Relaxed structures: GaAs/In0.125Ga0.875As0.8125Sb0.1875 on GaAs(001)

Each layer is strained to the substrate's lattice, and an alloy is one quasirandom cell.

A superlattice of the two layers (As43Ga44In4Sb5), relaxed in r2SCAN:
96
Lattice="7.9917 0 0 0 7.9917 0 0 0 34.7155" pbc="T T T"
Ga 3.968 0.063 0.746
Ga 7.981 4.013 0.692
Ga 0.017 7.976 0.656
Ga 3.999 3.938 0.827
As 6.01 0.014 2.098
As 1.971 7.986 2.139
As 1.963 4.002 2.154
As 6.023 3.981 2.162
Ga 1.968 1.996 3.548
Ga 5.996 6.006 3.527
Ga 6.019 1.984 3.555
Ga 1.991 5.996 3.556
As 3.993 1.995 4.934
As 4.001 5.997 4.945
As -0.001 1.992 4.981
As 7.983 5.999 4.955
Ga 3.996 0.002 6.355
Ga 3.998 3.994 6.353
Ga 7.989 4.001 6.367
Ga -0.001 7.986 6.369
As 2 3.999 7.769
As 5.992 3.997 7.773
As 1.999 7.989 7.763
As 5.994 7.991 7.766
Ga 1.996 1.992 9.171
Ga 5.999 1.993 9.173
Ga 1.997 6.001 9.176
Ga 5.997 5.999 9.178
As 0.001 1.991 10.589
As 3.998 1.984 10.568
As 0.003 6.001 10.594
As 3.996 6.01 10.572
Ga 3.993 3.996 11.937
Ga 4.004 0.001 12.002
Ga 7.989 0.003 12.019
Ga 0.007 3.993 11.99
As 2.01 0.007 13.416
As 5.989 -0.001 13.439
As 2.031 3.99 13.371
As 5.967 3.999 13.351
Ga 2.04 2.016 14.814
Ga 5.965 2.044 14.799
Ga 2.027 5.977 14.788
Ga 5.977 5.95 14.809
As 0 2.116 16.136
As 0.02 5.885 16.149
As 3.989 5.975 16.25
As 4.011 2.015 16.285
In 7.936 0.014 17.596
Ga 0.041 3.991 17.677
Ga 3.972 4.014 17.727
Ga 4.05 7.972 17.659
As 6.024 4.06 19.049
As 1.981 3.972 19.204
As 5.927 7.915 19.176
Sb 2.057 0.028 19.29
Ga 6.057 5.941 20.574
In 5.982 2.039 20.662
Ga 1.901 5.885 20.706
Ga 2.006 2.107 20.812
As 7.937 5.954 22.148
As 0.043 2.033 22.243
Sb 4.023 5.95 22.162
As 3.951 2.054 22.267
Ga 4.075 0.071 23.649
Ga 7.924 7.973 23.568
Ga 7.983 4.009 23.673
Ga 3.998 3.94 23.759
As 6.016 0.016 25.117
As 1.993 3.991 25.123
As 5.997 3.985 25.105
Sb 1.984 7.987 25.144
Ga 5.993 2.032 26.544
Ga 5.982 5.965 26.523
Ga 2.004 2.099 26.641
Ga 2.018 5.884 26.624
As 7.976 5.865 27.939
As 4.029 2.028 28.04
As 7.964 2.13 27.957
As 4.019 5.956 28.018
In 7.94 0.002 29.377
Ga 4.049 7.973 29.408
Ga 4.006 4.007 29.514
Ga 7.982 3.996 29.498
As 6.007 4.058 30.906
As 5.917 7.916 30.943
As 1.983 3.972 30.954
Sb 2.069 0.025 31.055
Ga 6.05 5.977 32.384
In 5.969 2.002 32.48
Ga 1.91 5.876 32.462
Ga 2.009 2.115 32.567
As 7.961 5.975 33.917
As 0.064 2.018 34.014
Sb 4.002 5.954 33.957
As 3.92 2.04 34.065
